Relaxed structures from a DFT study of the reaction GaCH3(g) → GaCH3* (adsorption of a growth species) on clean GaAs(001)-β2(2×4)

They can include metastable forms and reference structures, such as a clean host or a free molecule. Learned potentials proposed many of the starting structures, and made any amorphous part.

A slab (As56CGa45H27), relaxed in r2SCAN+rVV10 with the first 56 atoms held:
129
Lattice="15.9741 0 0 0 15.9741 0 0 0 25" pbc="T T F"
H 0.833 0 6
H 3.16 0 6
H 7.154 0 6
H 8.82 0 6
H 11.147 0 6
H 15.141 0 6
H 3.16 3.994 6
H 4.827 3.994 6
H 7.154 3.994 6
H 11.147 3.994 6
H 12.814 3.994 6
H 15.141 3.994 6
H 0.833 7.987 6
H 3.16 7.987 6
H 7.154 7.987 6
H 8.82 7.987 6
H 11.147 7.987 6
H 15.141 7.987 6
H 3.16 11.981 6
H 4.827 11.981 6
H 7.154 11.981 6
H 11.147 11.981 6
H 12.814 11.981 6
H 15.141 11.981 6
As 1.997 0 6.994
As 5.99 0 6.994
As 9.984 0 6.994
As 13.977 0 6.994
As 1.997 3.994 6.994
As 5.99 3.994 6.994
As 9.984 3.994 6.994
As 13.977 3.994 6.994
As 1.997 7.987 6.994
As 5.99 7.987 6.994
As 9.984 7.987 6.994
As 13.977 7.987 6.994
As 1.997 11.981 6.994
As 5.99 11.981 6.994
As 9.984 11.981 6.994
As 13.977 11.981 6.994
Ga 1.997 1.997 8.406
Ga 5.99 1.997 8.406
Ga 9.984 1.997 8.406
Ga 13.977 1.997 8.406
Ga 1.997 5.99 8.406
Ga 5.99 5.99 8.406
Ga 9.984 5.99 8.406
Ga 13.977 5.99 8.406
Ga 1.997 9.984 8.406
Ga 5.99 9.984 8.406
Ga 9.984 9.984 8.406
Ga 13.977 9.984 8.406
Ga 1.997 13.977 8.406
Ga 5.99 13.977 8.406
Ga 9.984 13.977 8.406
Ga 13.977 13.977 8.406
As 11.964 9.953 9.742
As 4.016 2.013 9.812
As 11.977 1.961 9.756
As 0.05 2.073 9.762
As 8.006 2.08 9.799
As 8.007 5.921 9.803
As 4.017 5.989 9.821
As 4.013 9.991 9.818
As 0.038 10.058 9.796
As 8.003 10.071 9.795
As 8.005 13.89 9.805
As 4.015 13.965 9.815
As 15.957 5.935 9.91
As 12.047 5.952 9.875
As 15.951 13.937 9.915
As 12.047 13.997 9.886
Ga 8.06 -0.001 11.059
Ga 8.069 8.004 11.073
Ga 4.09 0.003 11.157
Ga 12.33 0.08 11.232
Ga 15.794 0.109 11.178
Ga 4.106 7.992 11.183
Ga 12.201 8.014 11.166
Ga 15.89 8.063 11.185
Ga 12.044 11.908 11.236
Ga 12.198 3.872 11.278
Ga 4.126 3.999 11.298
Ga 8.066 3.999 11.336
Ga 4.129 11.977 11.299
Ga 15.936 3.906 11.372
Ga 0.033 11.914 11.395
Ga 8.057 11.972 11.354
As 10.153 0.021 12.406
As 10.123 8.033 12.406
As 1.964 0.017 12.459
As 6.1 0.003 12.463
As 1.993 8.004 12.527
As 6.125 8.002 12.481
As 13.991 8.703 12.693
As 13.936 11.226 12.698
As 14.079 0.731 12.823
As 14.04 3.268 12.821
As 2.116 3.993 12.778
As 6.096 4.001 12.849
As 10.099 3.984 12.759
As 10.058 11.945 12.765
As 2.134 11.972 12.819
As 6.087 11.969 12.854
Ga 2.707 1.853 13.831
Ga 9.48 1.856 13.809
Ga 2.738 6.122 13.844
Ga 9.519 6.148 13.772
Ga 2.701 14.15 13.822
Ga 9.52 14.111 13.757
Ga 2.785 9.842 13.877
Ga 6.108 1.797 14.1
Ga 6.168 6.206 14.114
Ga 6.273 9.777 14.141
Ga 10.205 9.804 14.108
Ga 6.111 14.172 14.089
Ga 12.678 9.908 14.681
As 8.051 1.234 15.61
As 4.166 1.256 15.614
As 4.216 6.723 15.616
As 8.137 6.77 15.611
As 4.272 9.234 15.627
As 8.251 9.276 15.584
As 4.168 14.723 15.605
As 8.075 14.698 15.573
H 14.89 9.969 15.974
C 13.84 9.933 16.264
H 13.661 9.037 16.86
H 13.606 10.807 16.874

A slab (As56CGa45H27), relaxed in r2SCAN+rVV10 with the first 56 atoms held:
129
Lattice="15.9741 0 0 0 15.9741 0 0 0 25" pbc="T T F"
H 0.833 0 6
H 3.16 0 6
H 7.154 0 6
H 8.82 0 6
H 11.147 0 6
H 15.141 0 6
H 3.16 3.994 6
H 4.827 3.994 6
H 7.154 3.994 6
H 11.147 3.994 6
H 12.814 3.994 6
H 15.141 3.994 6
H 0.833 7.987 6
H 3.16 7.987 6
H 7.154 7.987 6
H 8.82 7.987 6
H 11.147 7.987 6
H 15.141 7.987 6
H 3.16 11.981 6
H 4.827 11.981 6
H 7.154 11.981 6
H 11.147 11.981 6
H 12.814 11.981 6
H 15.141 11.981 6
As 1.997 0 6.994
As 5.99 0 6.994
As 9.984 0 6.994
As 13.977 0 6.994
As 1.997 3.994 6.994
As 5.99 3.994 6.994
As 9.984 3.994 6.994
As 13.977 3.994 6.994
As 1.997 7.987 6.994
As 5.99 7.987 6.994
As 9.984 7.987 6.994
As 13.977 7.987 6.994
As 1.997 11.981 6.994
As 5.99 11.981 6.994
As 9.984 11.981 6.994
As 13.977 11.981 6.994
Ga 1.997 1.997 8.406
Ga 5.99 1.997 8.406
Ga 9.984 1.997 8.406
Ga 13.977 1.997 8.406
Ga 1.997 5.99 8.406
Ga 5.99 5.99 8.406
Ga 9.984 5.99 8.406
Ga 13.977 5.99 8.406
Ga 1.997 9.984 8.406
Ga 5.99 9.984 8.406
Ga 9.984 9.984 8.406
Ga 13.977 9.984 8.406
Ga 1.997 13.977 8.406
Ga 5.99 13.977 8.406
Ga 9.984 13.977 8.406
Ga 13.977 13.977 8.406
As 4.016 2.006 9.81
As 11.975 1.971 9.758
As 0.048 2.079 9.761
As 8.006 2.065 9.802
As 8 5.895 9.796
As 4.014 5.982 9.818
As 4.013 9.99 9.815
As 11.969 9.995 9.754
As 0.038 10.062 9.786
As 8.003 10.072 9.797
As 8.01 13.873 9.813
As 4.016 13.961 9.812
As 15.95 5.937 9.913
As 12.053 5.976 9.892
As 15.962 13.95 9.892
As 12.045 14.004 9.887
Ga 8.01 7.985 11.036
Ga 8.062 15.957 11.065
Ga 12.328 0.086 11.23
Ga 15.795 0.11 11.169
Ga 4.081 7.987 11.175
Ga 12.209 8.064 11.175
Ga 15.868 8.07 11.182
Ga 4.088 15.971 11.156
Ga 12.199 3.882 11.28
Ga 4.117 3.99 11.293
Ga 8.057 3.98 11.342
Ga 12.135 11.937 11.275
Ga 4.128 11.976 11.297
Ga 15.931 3.907 11.373
Ga 15.949 11.936 11.352
Ga 8.083 11.957 11.381
As 10.068 7.999 12.371
As 10.154 15.967 12.417
As 1.961 0.01 12.455
As 1.968 8.003 12.521
As 6.093 7.988 12.48
As 6.099 15.965 12.465
As 14.006 8.882 12.728
As 14.079 0.731 12.819
As 14.037 3.269 12.823
As 2.108 3.985 12.775
As 6.08 3.987 12.848
As 10.093 3.963 12.762
As 14.017 11.382 12.785
As 10.105 11.925 12.793
As 2.113 11.976 12.774
As 6.088 11.961 12.853
Ga 2.7 1.843 13.83
Ga 9.476 1.831 13.813
Ga 2.709 6.118 13.837
Ga 9.481 6.119 13.762
Ga 2.693 14.129 13.807
Ga 9.523 14.087 13.788
Ga 2.74 9.86 13.859
Ga 6.099 1.783 14.102
Ga 6.127 6.188 14.11
Ga 6.205 9.77 14.134
Ga 10.036 9.786 14.103
Ga 6.104 14.162 14.094
Ga 12.187 8.609 14.514
H 12.713 6.084 14.639
C 12.511 6.862 15.381
As 4.156 1.242 15.614
As 8.043 1.226 15.615
As 4.176 6.724 15.611
As 8.092 6.731 15.602
As 4.212 9.237 15.617
As 8.15 9.241 15.6
As 4.153 14.709 15.598
As 8.062 14.689 15.587
H 11.665 6.565 16.004
H 13.395 6.947 16.018

A slab (As56CGa45H27), relaxed in r2SCAN+rVV10 with the first 56 atoms held:
129
Lattice="15.9741 0 0 0 15.9741 0 0 0 25" pbc="T T F"
H 0.833 0 6
H 3.16 0 6
H 7.154 0 6
H 8.82 0 6
H 11.147 0 6
H 15.141 0 6
H 3.16 3.994 6
H 4.827 3.994 6
H 7.154 3.994 6
H 11.147 3.994 6
H 12.814 3.994 6
H 15.141 3.994 6
H 0.833 7.987 6
H 3.16 7.987 6
H 7.154 7.987 6
H 8.82 7.987 6
H 11.147 7.987 6
H 15.141 7.987 6
H 3.16 11.981 6
H 4.827 11.981 6
H 7.154 11.981 6
H 11.147 11.981 6
H 12.814 11.981 6
H 15.141 11.981 6
As 1.997 0 6.994
As 5.99 0 6.994
As 9.984 0 6.994
As 13.977 0 6.994
As 1.997 3.994 6.994
As 5.99 3.994 6.994
As 9.984 3.994 6.994
As 13.977 3.994 6.994
As 1.997 7.987 6.994
As 5.99 7.987 6.994
As 9.984 7.987 6.994
As 13.977 7.987 6.994
As 1.997 11.981 6.994
As 5.99 11.981 6.994
As 9.984 11.981 6.994
As 13.977 11.981 6.994
Ga 1.997 1.997 8.406
Ga 5.99 1.997 8.406
Ga 9.984 1.997 8.406
Ga 13.977 1.997 8.406
Ga 1.997 5.99 8.406
Ga 5.99 5.99 8.406
Ga 9.984 5.99 8.406
Ga 13.977 5.99 8.406
Ga 1.997 9.984 8.406
Ga 5.99 9.984 8.406
Ga 9.984 9.984 8.406
Ga 13.977 9.984 8.406
Ga 1.997 13.977 8.406
Ga 5.99 13.977 8.406
Ga 9.984 13.977 8.406
Ga 13.977 13.977 8.406
As 11.977 9.999 9.728
As 4.017 2.013 9.813
As 11.978 1.957 9.752
As 0.049 2.06 9.765
As 8.012 2.108 9.81
As 8.001 5.91 9.794
As 4.015 5.984 9.818
As 0.037 10.015 9.794
As 4.013 9.984 9.821
As 7.997 10.089 9.783
As 8.005 13.92 9.802
As 4.016 13.965 9.815
As 15.959 5.917 9.899
As 12.038 5.964 9.881
As 15.946 13.907 9.92
As 12.057 13.98 9.914
Ga 8.013 8.001 11.024
Ga 8.062 0.027 11.065
Ga 12.192 8.072 11.126
Ga 4.086 0.003 11.159
Ga 12.335 0.08 11.236
Ga 15.789 0.09 11.175
Ga 4.076 7.981 11.189
Ga 15.833 8.019 11.195
Ga 12.161 3.864 11.282
Ga 4.138 3.999 11.301
Ga 12.181 11.882 11.293
Ga 4.108 11.975 11.295
Ga 8.047 12 11.331
Ga 15.95 3.9 11.366
Ga 8.098 4.025 11.374
Ga 15.911 11.855 11.394
As 10.069 8.047 12.311
As 10.155 0.043 12.414
As 1.959 0.007 12.459
As 6.1 0.011 12.464
As 1.961 7.975 12.53
As 6.105 7.984 12.473
As 13.958 8.605 12.73
As 14.078 0.747 12.827
As 14.038 3.292 12.799
As 2.125 3.991 12.783
As 10.13 4.056 12.776
As 2.1 11.962 12.788
As 6.08 11.984 12.847
As 10.079 12.019 12.757
As 6.109 4.012 12.852
As 13.989 11.178 12.869
Ga 2.708 1.845 13.826
Ga 9.523 1.912 13.803
Ga 2.776 6.116 13.847
Ga 9.48 9.872 13.763
Ga 2.689 14.126 13.811
Ga 9.484 14.166 13.791
Ga 2.735 9.837 13.856
Ga 10.171 6.293 13.989
Ga 6.11 1.812 14.096
Ga 6.282 6.204 14.125
Ga 6.154 9.778 14.107
Ga 6.105 14.189 14.097
Ga 12.709 6.653 14.425
H 15.154 6.006 14.659
C 14.355 6.168 15.386
As 4.166 1.249 15.608
As 8.064 1.284 15.595
As 4.274 6.723 15.602
As 8.282 6.729 15.559
As 4.218 9.234 15.62
As 8.131 9.226 15.609
As 4.154 14.715 15.598
As 8.054 14.747 15.604
H 14.211 5.26 15.971
H 14.643 6.995 16.04

A slab (As56CGa45H27), relaxed in r2SCAN+rVV10 with the first 56 atoms held:
129
Lattice="15.9741 0 0 0 15.9741 0 0 0 25" pbc="T T F"
H 0.833 0 6
H 3.16 0 6
H 7.154 0 6
H 8.82 0 6
H 11.147 0 6
H 15.141 0 6
H 3.16 3.994 6
H 4.827 3.994 6
H 7.154 3.994 6
H 11.147 3.994 6
H 12.814 3.994 6
H 15.141 3.994 6
H 0.833 7.987 6
H 3.16 7.987 6
H 7.154 7.987 6
H 8.82 7.987 6
H 11.147 7.987 6
H 15.141 7.987 6
H 3.16 11.981 6
H 4.827 11.981 6
H 7.154 11.981 6
H 11.147 11.981 6
H 12.814 11.981 6
H 15.141 11.981 6
As 1.997 0 6.994
As 5.99 0 6.994
As 9.984 0 6.994
As 13.977 0 6.994
As 1.997 3.994 6.994
As 5.99 3.994 6.994
As 9.984 3.994 6.994
As 13.977 3.994 6.994
As 1.997 7.987 6.994
As 5.99 7.987 6.994
As 9.984 7.987 6.994
As 13.977 7.987 6.994
As 1.997 11.981 6.994
As 5.99 11.981 6.994
As 9.984 11.981 6.994
As 13.977 11.981 6.994
Ga 1.997 1.997 8.406
Ga 5.99 1.997 8.406
Ga 9.984 1.997 8.406
Ga 13.977 1.997 8.406
Ga 1.997 5.99 8.406
Ga 5.99 5.99 8.406
Ga 9.984 5.99 8.406
Ga 13.977 5.99 8.406
Ga 1.997 9.984 8.406
Ga 5.99 9.984 8.406
Ga 9.984 9.984 8.406
Ga 13.977 9.984 8.406
Ga 1.997 13.977 8.406
Ga 5.99 13.977 8.406
Ga 9.984 13.977 8.406
Ga 13.977 13.977 8.406
As 11.977 10 9.728
As 4.017 2.014 9.813
As 11.978 1.957 9.752
As 0.049 2.058 9.765
As 8.012 2.11 9.81
As 8.001 5.911 9.794
As 4.014 5.984 9.818
As 0.037 10.016 9.795
As 4.013 9.985 9.821
As 7.997 10.089 9.784
As 8.005 13.921 9.802
As 4.016 13.965 9.815
As 15.958 5.916 9.899
As 12.038 5.963 9.882
As 15.947 13.906 9.919
As 12.057 13.98 9.913
Ga 8.011 8.002 11.026
Ga 8.063 0.029 11.065
Ga 12.189 8.072 11.123
Ga 4.087 0.004 11.158
Ga 12.334 0.079 11.234
Ga 15.79 0.087 11.174
Ga 4.075 7.981 11.189
Ga 15.833 8.018 11.192
Ga 12.16 3.862 11.285
Ga 4.137 4 11.302
Ga 12.18 11.884 11.295
Ga 4.108 11.976 11.295
Ga 8.048 12.002 11.331
Ga 15.948 3.897 11.366
Ga 8.1 4.027 11.375
Ga 15.912 11.855 11.394
As 10.069 8.051 12.311
As 10.155 0.046 12.414
As 1.96 0.007 12.458
As 6.1 0.012 12.464
As 1.959 7.975 12.53
As 6.103 7.984 12.474
As 13.955 8.608 12.725
As 14.079 0.743 12.824
As 14.038 3.286 12.801
As 2.124 3.991 12.784
As 10.133 4.061 12.779
As 2.1 11.963 12.788
As 6.081 11.985 12.847
As 10.079 12.022 12.757
As 6.109 4.013 12.852
As 13.99 11.178 12.87
Ga 2.708 1.844 13.826
Ga 9.524 1.916 13.803
Ga 2.772 6.117 13.849
Ga 9.48 9.877 13.763
Ga 2.69 14.126 13.811
Ga 9.484 14.17 13.791
Ga 2.733 9.837 13.856
Ga 10.179 6.302 13.992
Ga 6.111 1.813 14.095
Ga 6.282 6.204 14.127
Ga 6.154 9.779 14.107
Ga 6.105 14.19 14.097
Ga 12.719 6.671 14.421
H 15.127 5.89 14.571
C 14.382 6.14 15.331
As 4.167 1.25 15.609
As 8.064 1.288 15.594
As 4.271 6.724 15.603
As 8.284 6.731 15.557
As 4.217 9.235 15.62
As 8.13 9.227 15.608
As 4.154 14.716 15.598
As 8.055 14.751 15.604
H 14.76 6.973 15.927
H 14.212 5.269 15.964

A slab (As56CGa45H27), relaxed in r2SCAN+rVV10 with the first 56 atoms held:
129
Lattice="15.9741 0 0 0 15.9741 0 0 0 25" pbc="T T F"
H 0.833 0 6
H 3.16 0 6
H 7.154 0 6
H 8.82 0 6
H 11.147 0 6
H 15.141 0 6
H 3.16 3.994 6
H 4.827 3.994 6
H 7.154 3.994 6
H 11.147 3.994 6
H 12.814 3.994 6
H 15.141 3.994 6
H 0.833 7.987 6
H 3.16 7.987 6
H 7.154 7.987 6
H 8.82 7.987 6
H 11.147 7.987 6
H 15.141 7.987 6
H 3.16 11.981 6
H 4.827 11.981 6
H 7.154 11.981 6
H 11.147 11.981 6
H 12.814 11.981 6
H 15.141 11.981 6
As 1.997 0 6.994
As 5.99 0 6.994
As 9.984 0 6.994
As 13.977 0 6.994
As 1.997 3.994 6.994
As 5.99 3.994 6.994
As 9.984 3.994 6.994
As 13.977 3.994 6.994
As 1.997 7.987 6.994
As 5.99 7.987 6.994
As 9.984 7.987 6.994
As 13.977 7.987 6.994
As 1.997 11.981 6.994
As 5.99 11.981 6.994
As 9.984 11.981 6.994
As 13.977 11.981 6.994
Ga 1.997 1.997 8.406
Ga 5.99 1.997 8.406
Ga 9.984 1.997 8.406
Ga 13.977 1.997 8.406
Ga 1.997 5.99 8.406
Ga 5.99 5.99 8.406
Ga 9.984 5.99 8.406
Ga 13.977 5.99 8.406
Ga 1.997 9.984 8.406
Ga 5.99 9.984 8.406
Ga 9.984 9.984 8.406
Ga 13.977 9.984 8.406
Ga 1.997 13.977 8.406
Ga 5.99 13.977 8.406
Ga 9.984 13.977 8.406
Ga 13.977 13.977 8.406
As 11.971 1.923 9.736
As 4.01 2.003 9.814
As 7.997 2.044 9.79
As 0.033 2.119 9.791
As 8.002 5.898 9.795
As 4.015 5.978 9.817
As 4.02 9.98 9.816
As 8.013 10.028 9.81
As 11.98 9.962 9.752
As 0.051 10.085 9.761
As 8.005 13.866 9.8
As 4.015 13.952 9.815
As 12.039 6.025 9.882
As 15.958 6.003 9.897
As 12.057 13.98 9.913
As 15.948 13.976 9.92
Ga 8.109 7.949 11.1
Ga 8.041 15.94 11.06
Ga 15.767 0.157 11.21
Ga 12.034 3.89 11.158
Ga 4.116 7.978 11.182
Ga 12.328 8.092 11.242
Ga 15.815 8.13 11.189
Ga 4.067 15.963 11.157
Ga 12.319 0.072 11.26
Ga 4.095 3.99 11.296
Ga 7.968 3.967 11.303
Ga 8.067 11.946 11.345
Ga 12.21 11.875 11.277
Ga 4.123 11.961 11.3
Ga 15.971 4.008 11.364
Ga 15.93 11.927 11.359
As 10.199 7.92 12.419
As 10.134 15.898 12.408
As 1.941 0.009 12.47
As 1.987 7.997 12.482
As 6.142 7.953 12.478
As 6.08 15.948 12.464
As 13.916 3.42 12.691
As 9.989 3.907 12.668
As 2.099 4.004 12.81
As 14.091 8.731 12.826
As 14.048 11.269 12.819
As 10.099 11.923 12.771
As 2.11 11.962 12.773
As 14.027 0.839 12.873
As 6.052 3.977 12.853
As 6.095 11.944 12.855
Ga 9.462 1.788 13.748
Ga 2.69 1.842 13.838
Ga 2.758 6.154 13.833
Ga 2.748 9.833 13.844
Ga 9.531 9.766 13.812
Ga 2.678 14.114 13.808
Ga 9.471 14.054 13.807
Ga 10.141 6.074 14.019
Ga 6.094 1.772 14.095
Ga 6.253 6.168 14.126
Ga 6.175 9.733 14.127
Ga 6.089 14.149 14.097
Ga 12.165 4.573 14.503
H 12.237 2.118 15.35
As 4.155 1.236 15.614
As 8.053 1.233 15.588
As 8.25 6.613 15.569
As 4.252 6.718 15.602
As 8.14 9.12 15.63
As 4.22 9.227 15.622
As 4.137 14.703 15.596
As 8.036 14.695 15.604
C 12.134 3.096 15.824
H 11.211 3.132 16.407
H 12.982 3.227 16.5

A slab (As56CGa45H27), relaxed in r2SCAN+rVV10 with the first 56 atoms held:
129
Lattice="15.9741 0 0 0 15.9741 0 0 0 25" pbc="T T F"
H 0.833 0 6
H 3.16 0 6
H 7.154 0 6
H 8.82 0 6
H 11.147 0 6
H 15.141 0 6
H 3.16 3.994 6
H 4.827 3.994 6
H 7.154 3.994 6
H 11.147 3.994 6
H 12.814 3.994 6
H 15.141 3.994 6
H 0.833 7.987 6
H 3.16 7.987 6
H 7.154 7.987 6
H 8.82 7.987 6
H 11.147 7.987 6
H 15.141 7.987 6
H 3.16 11.981 6
H 4.827 11.981 6
H 7.154 11.981 6
H 11.147 11.981 6
H 12.814 11.981 6
H 15.141 11.981 6
As 1.997 0 6.994
As 5.99 0 6.994
As 9.984 0 6.994
As 13.977 0 6.994
As 1.997 3.994 6.994
As 5.99 3.994 6.994
As 9.984 3.994 6.994
As 13.977 3.994 6.994
As 1.997 7.987 6.994
As 5.99 7.987 6.994
As 9.984 7.987 6.994
As 13.977 7.987 6.994
As 1.997 11.981 6.994
As 5.99 11.981 6.994
As 9.984 11.981 6.994
As 13.977 11.981 6.994
Ga 1.997 1.997 8.406
Ga 5.99 1.997 8.406
Ga 9.984 1.997 8.406
Ga 13.977 1.997 8.406
Ga 1.997 5.99 8.406
Ga 5.99 5.99 8.406
Ga 9.984 5.99 8.406
Ga 13.977 5.99 8.406
Ga 1.997 9.984 8.406
Ga 5.99 9.984 8.406
Ga 9.984 9.984 8.406
Ga 13.977 9.984 8.406
Ga 1.997 13.977 8.406
Ga 5.99 13.977 8.406
Ga 9.984 13.977 8.406
Ga 13.977 13.977 8.406
As 4.014 2.007 9.809
As 11.973 1.965 9.761
As 0.047 2.076 9.759
As 8.004 2.08 9.805
As 8.002 5.901 9.8
As 4.016 5.982 9.814
As 4.015 9.994 9.81
As 11.973 9.953 9.759
As 0.046 10.062 9.76
As 8.002 10.06 9.801
As 8.005 13.895 9.807
As 4.016 13.965 9.812
As 12.048 5.993 9.91
As 15.956 5.952 9.898
As 15.956 13.939 9.899
As 12.048 13.979 9.906
Ga 8.055 0.002 11.068
Ga 8.061 7.975 11.062
Ga 4.079 0.001 11.158
Ga 12.334 0.075 11.23
Ga 15.786 0.105 11.163
Ga 4.081 7.989 11.164
Ga 12.311 8.069 11.24
Ga 15.782 8.09 11.163
Ga 12.191 3.886 11.282
Ga 4.104 3.992 11.288
Ga 12.203 11.877 11.271
Ga 4.105 11.978 11.289
Ga 8.054 11.975 11.345
Ga 15.92 3.92 11.35
Ga 8.062 3.995 11.353
Ga 15.92 11.907 11.351
As 10.148 0 12.419
As 10.124 7.991 12.395
As 1.952 0.012 12.452
As 1.949 8.003 12.452
As 6.099 7.985 12.468
As 6.09 15.972 12.467
As 14.079 0.736 12.818
As 14.038 3.275 12.814
As 2.091 3.989 12.761
As 6.068 3.983 12.84
As 10.083 3.979 12.76
As 14.071 8.72 12.818
As 14.036 11.258 12.816
As 2.093 11.977 12.763
As 6.07 11.976 12.848
As 10.085 11.972 12.774
Ga 9.481 1.849 13.809
Ga 2.685 1.852 13.821
Ga 2.653 6.141 13.804
Ga 2.689 9.84 13.821
Ga 9.467 9.828 13.804
Ga 2.675 14.128 13.801
Ga 9.47 14.121 13.797
Ga 9.769 6.139 13.914
Ga 6.083 1.79 14.105
Ga 6.04 6.177 14.082
Ga 6.09 9.773 14.107
Ga 6.081 14.176 14.102
As 4.138 1.247 15.611
As 8.035 1.251 15.611
As 4.109 6.721 15.595
As 7.983 6.715 15.565
As 4.142 9.23 15.611
As 8.052 9.216 15.634
As 4.128 14.714 15.599
As 8.033 14.714 15.608
Ga 10.873 6.605 16.015
C 11.057 7.12 17.887
H 12.102 7.288 18.145
H 10.48 8.027 18.072
H 10.653 6.317 18.508

A slab (As56CGa45H27), relaxed in r2SCAN+rVV10 with the first 56 atoms held:
129
Lattice="15.9741 0 0 0 15.9741 0 0 0 25" pbc="T T F"
H 0.833 0 6
H 3.16 0 6
H 7.154 0 6
H 8.82 0 6
H 11.147 0 6
H 15.141 0 6
H 3.16 3.994 6
H 4.827 3.994 6
H 7.154 3.994 6
H 11.147 3.994 6
H 12.814 3.994 6
H 15.141 3.994 6
H 0.833 7.987 6
H 3.16 7.987 6
H 7.154 7.987 6
H 8.82 7.987 6
H 11.147 7.987 6
H 15.141 7.987 6
H 3.16 11.981 6
H 4.827 11.981 6
H 7.154 11.981 6
H 11.147 11.981 6
H 12.814 11.981 6
H 15.141 11.981 6
As 1.997 0 6.994
As 5.99 0 6.994
As 9.984 0 6.994
As 13.977 0 6.994
As 1.997 3.994 6.994
As 5.99 3.994 6.994
As 9.984 3.994 6.994
As 13.977 3.994 6.994
As 1.997 7.987 6.994
As 5.99 7.987 6.994
As 9.984 7.987 6.994
As 13.977 7.987 6.994
As 1.997 11.981 6.994
As 5.99 11.981 6.994
As 9.984 11.981 6.994
As 13.977 11.981 6.994
Ga 1.997 1.997 8.406
Ga 5.99 1.997 8.406
Ga 9.984 1.997 8.406
Ga 13.977 1.997 8.406
Ga 1.997 5.99 8.406
Ga 5.99 5.99 8.406
Ga 9.984 5.99 8.406
Ga 13.977 5.99 8.406
Ga 1.997 9.984 8.406
Ga 5.99 9.984 8.406
Ga 9.984 9.984 8.406
Ga 13.977 9.984 8.406
Ga 1.997 13.977 8.406
Ga 5.99 13.977 8.406
Ga 9.984 13.977 8.406
Ga 13.977 13.977 8.406
As 11.964 9.953 9.742
As 4.016 2.013 9.812
As 11.977 1.961 9.756
As 0.049 2.074 9.762
As 8.006 2.08 9.8
As 8.007 5.921 9.803
As 4.017 5.989 9.821
As 4.013 9.991 9.818
As 0.037 10.059 9.796
As 8.003 10.071 9.795
As 8.005 13.89 9.805
As 4.015 13.964 9.815
As 15.957 5.936 9.91
As 12.048 5.952 9.875
As 15.951 13.938 9.915
As 12.047 13.998 9.886
Ga 8.06 -0.001 11.059
Ga 8.068 8.004 11.074
Ga 4.09 0.003 11.157
Ga 12.33 0.081 11.232
Ga 15.795 0.109 11.178
Ga 4.106 7.992 11.183
Ga 12.201 8.015 11.167
Ga 15.89 8.065 11.185
Ga 12.046 11.908 11.235
Ga 12.198 3.872 11.278
Ga 4.126 3.999 11.297
Ga 8.066 3.999 11.336
Ga 4.128 11.977 11.299
Ga 15.936 3.907 11.372
Ga 0.03 11.915 11.394
Ga 8.058 11.971 11.355
As 10.153 0.021 12.407
As 10.123 8.034 12.407
As 1.964 0.017 12.459
As 6.1 0.002 12.463
As 1.993 8.005 12.528
As 6.124 8.002 12.482
As 13.991 8.704 12.693
As 13.935 11.228 12.699
As 14.079 0.731 12.822
As 14.041 3.268 12.821
As 2.116 3.994 12.778
As 6.096 4.002 12.849
As 10.098 3.985 12.76
As 10.059 11.945 12.765
As 2.133 11.972 12.817
As 6.087 11.969 12.854
Ga 2.706 1.853 13.831
Ga 9.48 1.857 13.809
Ga 2.737 6.123 13.845
Ga 9.518 6.15 13.774
Ga 2.701 14.148 13.821
Ga 9.52 14.111 13.757
Ga 2.785 9.843 13.878
Ga 6.107 1.797 14.099
Ga 6.167 6.206 14.115
Ga 6.272 9.778 14.141
Ga 10.201 9.806 14.109
Ga 6.111 14.172 14.089
Ga 12.673 9.902 14.685
As 8.05 1.234 15.609
As 4.165 1.256 15.614
As 4.214 6.722 15.617
As 8.136 6.77 15.613
As 4.271 9.234 15.628
As 8.25 9.276 15.586
As 4.167 14.723 15.605
As 8.074 14.698 15.573
H 14.873 10.12 15.98
C 13.842 9.911 16.262
H 13.795 8.934 16.746
H 13.503 10.666 16.972
